Relaxed structures from a DFT study of these cases:
- cleavage on the (110) plane of Al3Sc (Pm-3m); L12 structure
- the (110) surface of Al3Sc (Pm-3m); L12 structure, cut between atomic planes 1.44 Å apart, with Al and Sc outermost on one side and Al on the other

They can include metastable forms, forms that only their symmetry keeps from distorting, and reference structures, such as a clean host or a free molecule. Many lattices were held, and may come from another functional. Learned potentials proposed many of the starting structures, and made any amorphous part.

A slab (18 Al and 6 Sc atoms), relaxed in r2SCAN with the first 6 atoms held:
24
Lattice="4.0828 0 0 0 5.774 0 0 0 29.8" pbc="T T F"
Al 0 0 13.467
Sc 0 2.887 13.467
Al 2.041 1.443 14.911
Al 2.041 4.33 14.911
Sc 0 0 16.354
Al 0 2.887 16.354
Al 2.041 1.279 6.369
Sc 0 2.897 7.578
Al 0 0.054 7.683
Al 2.041 4.374 9.04
Al 2.041 1.478 9.119
Al 0 2.903 10.547
Sc 0 0.008 10.601
Al 2.041 1.453 12.011
Al 2.041 4.331 12.009
Al 2.041 1.444 17.813
Al 2.041 4.34 17.81
Sc 0 2.895 19.221
Al 0 0.016 19.275
Al 2.041 4.365 20.703
Al 2.041 1.487 20.781
Al 0 2.941 22.139
Sc 0 0.01 22.244
Al 2.041 4.166 23.453

A slab (18 Al and 6 Sc atoms), relaxed in r2SCAN with the first 6 atoms held:
24
Lattice="4.0828 0 0 0 5.774 0 0 0 29.8" pbc="T T F"
Al 2.041 1.443 13.467
Al 2.041 4.33 13.467
Sc 0 0 14.911
Al 0 2.887 14.911
Al 2.041 1.443 16.354
Al 2.041 4.33 16.354
Al 0 0 6.364
Al 2.041 1.447 7.594
Al 2.041 4.327 7.594
Al 0 2.887 8.991
Sc 0 0 9.204
Al 2.041 1.453 10.545
Al 2.041 4.321 10.545
Al 0 0 12.033
Sc 0 2.887 12
Al 0 0 17.809
Sc 0 2.887 17.81
Al 2.041 1.435 19.249
Al 2.041 4.339 19.249
Sc 0 0 20.715
Al 0 2.887 20.7
Al 2.041 1.427 22.174
Al 2.041 4.347 22.174
Sc 0 2.887 23.482

A slab (18 Al and 6 Sc atoms), relaxed in r2SCAN with the first 6 atoms held:
24
Lattice="4.0828 0 0 0 5.774 0 0 0 29.8" pbc="T T F"
Al 2.042 1.444 13.467
Al 2.042 4.33 13.467
Sc 0 0 14.911
Al 0 2.887 14.911
Al 2.042 1.444 16.354
Al 2.042 4.33 16.354
Al 0 2.887 6.493
Al 2.042 1.497 7.648
Al 2.042 4.277 7.648
Sc 0 0 9.079
Al 0 2.887 9.194
Al 2.042 1.437 10.557
Al 2.042 4.337 10.557
Al 0 0 12.006
Sc 0 2.887 12.029
Al 0 0 17.812
Sc 0 2.887 17.804
Al 2.042 1.435 19.251
Al 2.042 4.339 19.251
Sc 0 0 20.715
Al 0 2.887 20.701
Al 2.042 1.427 22.173
Al 2.042 4.347 22.173
Sc 0 2.887 23.478

A slab (18 Al and 6 Sc atoms), relaxed in r2SCAN with the first 8 atoms held:
24
Lattice="4.0828 0 0 0 5.774 0 0 0 28.4" pbc="T T F"
Al 2.041 1.444 12.024
Al 2.041 4.331 12.024
Al 4.082 0 13.467
Sc 4.082 2.887 13.467
Al 2.041 1.444 14.911
Al 2.041 4.331 14.911
Sc 4.082 0 16.354
Al 4.082 2.887 16.354
Al 2.041 1.389 6.297
Al 2.041 4.385 6.297
Al 4.082 0 7.471
Sc 4.082 2.887 7.714
Al 2.041 1.424 9.104
Al 2.041 4.35 9.104
Sc 4.082 0 10.569
Al 4.082 2.887 10.557
Al 2.041 1.432 17.829
Al 2.041 4.343 17.829
Sc 4.082 2.887 19.216
Al 4.082 0 19.261
Al 2.041 1.457 20.766
Al 2.041 4.317 20.766
Sc 4.082 0 22.158
Al 4.082 2.887 22.151

A slab (36 Al and 12 Sc atoms), relaxed in r2SCAN with the first 16 atoms held:
48
Lattice="0 5.774 0 -8.1656 0 0 0 0 28.4" pbc="T T F"
Al -6.124 1.443 12.024
Al -2.041 1.443 12.024
Al -6.124 4.33 12.024
Al -2.041 4.33 12.024
Al -4.083 0 13.467
Al 0 0 13.467
Sc -4.083 2.887 13.467
Sc 0 2.887 13.467
Al -6.124 1.443 14.911
Al -2.041 1.443 14.911
Al -6.124 4.33 14.911
Al -2.041 4.33 14.911
Sc -4.083 0 16.354
Sc 0 0 16.354
Al -4.083 2.887 16.354
Al 0 2.887 16.354
Al -6.124 1.386 6.294
Al -2.041 1.386 6.294
Al -6.124 4.388 6.294
Al -2.041 4.388 6.294
Al -4.083 0 7.475
Al 0 0 7.475
Sc -4.083 2.887 7.713
Sc 0 2.887 7.713
Al -6.124 1.423 9.103
Al -2.041 1.423 9.103
Al -6.124 4.351 9.103
Al -2.041 4.351 9.103
Sc -4.083 0 10.57
Sc 0 0 10.57
Al -4.083 2.887 10.557
Al 0 2.887 10.557
Al -6.124 1.431 17.829
Al -2.041 1.431 17.829
Al -6.124 4.343 17.829
Al -2.041 4.343 17.829
Sc -4.083 2.887 19.216
Sc 0 2.887 19.216
Al -4.083 0 19.26
Al 0 0 19.26
Al -6.124 1.457 20.765
Al -2.041 1.457 20.765
Al -6.124 4.317 20.765
Al -2.041 4.317 20.765
Sc -4.083 0 22.155
Sc 0 0 22.155
Al -4.083 2.887 22.15
Al 0 2.887 22.15

A slab (36 Al and 12 Sc atoms), relaxed in r2SCAN with the first 12 atoms held:
48
Lattice="0 5.774 0 -8.1656 0 0 0 0 29.8" pbc="T T F"
Al -8.165 0 13.468
Al -4.082 0 13.468
Sc -8.165 2.887 13.468
Sc -4.082 2.887 13.468
Al -6.123 1.443 14.911
Al -2.04 1.443 14.911
Al -6.123 4.33 14.911
Al -2.04 4.33 14.911
Sc -8.165 0 16.355
Sc -4.082 0 16.355
Al -8.165 2.887 16.355
Al -4.082 2.887 16.355
Al -2.04 1.396 6.396
Al -2.04 4.377 6.396
Al -4.062 0 7.542
Al -0.019 0 7.542
Sc -8.148 2.887 7.719
Sc -4.099 2.887 7.719
Al -6.123 1.409 9.022
Al -6.123 4.365 9.022
Al -2.04 1.4 9.126
Al -2.04 4.374 9.126
Sc -8.135 0 10.568
Sc -4.111 0 10.568
Al -8.146 2.887 10.568
Al -4.101 2.887 10.568
Al -6.123 1.442 12.018
Al -2.04 1.44 12.019
Al -6.123 4.331 12.018
Al -2.04 4.333 12.019
Al -6.123 1.446 17.803
Al -2.04 1.444 17.804
Al -6.123 4.327 17.803
Al -2.04 4.329 17.804
Al -4.063 0 19.254
Al -0.018 0 19.254
Sc -4.052 2.887 19.254
Sc -0.029 2.887 19.254
Al -6.123 1.487 20.696
Al -6.123 4.287 20.696
Al -2.04 1.478 20.8
Al -2.04 4.296 20.8
Sc -4.065 0 22.103
Sc -0.016 0 22.103
Al -8.145 2.887 22.28
Al -4.102 2.887 22.28
Al -6.123 1.49 23.427
Al -6.123 4.283 23.427
